Relaxed structures from a DFT study of the aqueous cleavage of the In-Sb bond of In(OH)2(H2O)-SbH2 (a cluster model of InSb) by H3PO4; 3 further explicit waters

They can include metastable forms and fragments. Learned potentials proposed many of the starting structures.

The reactants' complex (15 H, 1 In, 10 O, 1 P and 1 Sb atoms, singlet), relaxed in B3LYP-D4 in a continuum of water:
28
pbc="F F F"
O -0.105 -2.08 -0.881
In -1.667 -0.393 -0.585
O -1.211 -0.83 1.544
O -0.057 0.882 -1.397
Sb -3.918 -1.147 -2.016
O 1.704 1.225 0.505
P 2.137 -0.164 0.977
O 1.269 -0.705 2.109
O 2.259 -1.166 -0.175
O 3.63 0.093 1.571
O -2.295 1.629 0.397
O 1.911 -0.406 -2.74
O -0.241 2.485 1.835
H 0.815 -1.796 -0.577
H -1.67 -0.234 2.157
H 0.598 1.106 -0.658
H 0.524 0.415 -2.056
H -4.84 -1.106 -0.564
H -3.529 -2.802 -1.757
H 4.044 -0.713 1.921
H -0.063 3.436 1.792
H -0.332 -2.869 -0.365
H -2.524 2.293 -0.273
H -1.539 2.022 0.93
H 2.576 0.228 -3.046
H 2.195 -0.666 -1.823
H 0.537 2.046 1.39
H -0.206 -0.78 1.786

The products' complex (15 H, 1 In, 10 O, 1 P and 1 Sb atoms, singlet), relaxed in B3LYP-D4 in a continuum of water:
28
pbc="F F F"
O -0.227 3.151 0.082
In 0.814 1.279 -0.553
O 1.458 2.058 -2.319
O 1.475 1.205 1.555
Sb 0.223 -2.554 -2.738
O -2.521 0.051 1.609
P -1.312 -0.637 1.035
O -0.134 -0.783 2
O -1.823 -2.11 0.616
O -0.825 0.016 -0.295
O 2.382 -0.29 -0.75
O 1.931 -2.186 1
O -2.278 2.709 1.637
H -1.046 2.998 0.662
H 0.954 2.861 -2.525
H 0.896 0.455 1.92
H 1.245 2.005 2.056
H -1.469 -2.27 -2.778
H 0.103 -3.345 -1.212
H -2.423 1.72 1.634
H -3.098 3.093 1.29
H -0.515 3.694 -0.669
H 2.246 -1.058 -0.104
H 2.37 -0.687 -1.638
H 1.572 -2.953 0.528
H 1.141 -1.754 1.426
H 0.035 -4.051 -3.566
H -1.173 -2.617 0.097

An intermediate (15 H, 1 In, 10 O, 1 P and 1 Sb atoms, singlet), relaxed in B3LYP-D4 in a continuum of water:
28
pbc="F F F"
O -2.179 -1.533 -0.663
In -1.546 0.59 0.2
O -0.096 2.304 0.897
O -0.403 0.598 -1.687
Sb -3.998 1.833 0.546
O 2.067 -1.268 0.977
P 0.65 -1.731 1.217
O 0.724 -2.568 2.606
O 0.079 -2.648 0.139
O -0.319 -0.556 1.505
O 2.405 1.329 0.717
O 1.77 2.161 -1.795
O 0.579 -1.793 -2.36
H -1.413 -2.11 -0.371
H 0.852 1.996 0.889
H 0.379 1.219 -1.727
H -0.045 -0.295 -1.968
H -4.704 0.32 0.959
H -3.6 2.13 2.192
H -2.959 -1.856 -0.186
H -0.127 -2.957 2.865
H -0.127 3.077 0.311
H 3.114 1.628 1.305
H 2.373 1.849 -2.486
H 2.319 0.336 0.844
H 2.178 1.88 -0.941
H 1.531 -1.737 -2.53
H 0.495 -2.197 -1.455

An intermediate (15 H, 1 In, 10 O, 1 P and 1 Sb atoms, singlet), relaxed in B3LYP-D4 in a continuum of water:
28
pbc="F F F"
O -0.134 2.537 -0.511
In 0.427 0.402 -1.031
O 1.709 1.02 -2.546
O 2.165 0.608 0.41
Sb -2 0.084 -2.698
O -1.177 0.569 2.979
P -0.505 -0.465 2.112
O 0.991 -0.656 2.362
O -1.25 -1.859 2.483
O -0.778 -0.236 0.604
O 0.971 -1.799 -1.311
O 1.917 -2.776 0.964
O -1.539 2.875 1.696
H 0.636 3.123 -0.436
H 1.21 1.076 -3.374
H 2.958 0.139 0.105
H 1.856 0.135 1.246
H -3.373 0.997 -2.318
H -2.73 -1.44 -2.786
H -1.452 2.017 2.203
H -2.482 2.958 1.49
H -0.669 2.663 0.335
H 1.655 -1.909 -1.991
H 1.338 -2.219 -0.474
H 1.472 -3.584 1.262
H 1.599 -2.057 1.572
H -1.932 0.42 -4.356
H -0.881 -2.624 2.01
